Relaxed structures: Ibam SiS2(100) on P42/mnm MgF2(101)

1 cell of SiS2(100) on 2 of MgF2(101), with [001] along [10-1]; the film is strained by −0.5% and −3.4% in the plane and +2.5% along its normal. The learned potential PET-MAD placed the film on the substrate, for up to three pairs of terminations. DFT then relaxed up to 6 Å on each side of the interface, with the rest of the substrate held and the rest of the film rigid, and the same atoms of each slab alone.

The strained slab of Ibam SiS2(100) alone (28 S and 14 Si atoms), relaxed in r2SCAN+rVV10:
42
Lattice="0 5.495 0 -9.1727 0 0 0 0 33.6" pbc="T T F"
S -9.167 0.173 6.924
S -6.907 2.921 6.931
Si -8.04 1.547 8.095
Si -8.04 4.295 8.095
S -6.903 0.173 9.263
S -0.012 2.921 9.256
S -2.332 0.168 9.891
S -4.563 2.916 9.887
Si -3.45 1.542 11.074
Si -3.449 4.289 11.074
S -4.574 0.168 12.252
S -2.328 2.915 12.255
S -9.146 0.156 12.756
S -6.919 2.903 12.755
Si -8.032 1.53 13.94
Si -8.032 4.277 13.94
S -6.922 0.156 15.127
S -9.143 2.904 15.127
S -2.333 0.156 15.614
S -4.559 2.904 15.615
Si -3.446 1.529 16.799
Si -3.446 4.278 16.799
S -4.557 0.156 17.986
S -2.336 2.904 17.986
S -9.146 0.156 18.474
S -6.919 2.903 18.473
Si -8.032 1.53 19.659
Si -8.032 4.277 19.658
S -6.922 0.156 20.845
S -9.143 2.904 20.845
S -2.333 0.168 21.351
S -4.575 2.915 21.358
Si -3.45 1.542 22.532
Si -3.452 4.291 22.531
S -4.562 0.169 23.719
S -2.334 2.918 23.713
S -6.909 2.922 24.336
S -0.013 0.174 24.351
Si -8.041 1.548 25.504
Si -8.04 4.295 25.505
S -6.901 0.175 26.666
S -9.167 2.921 26.68
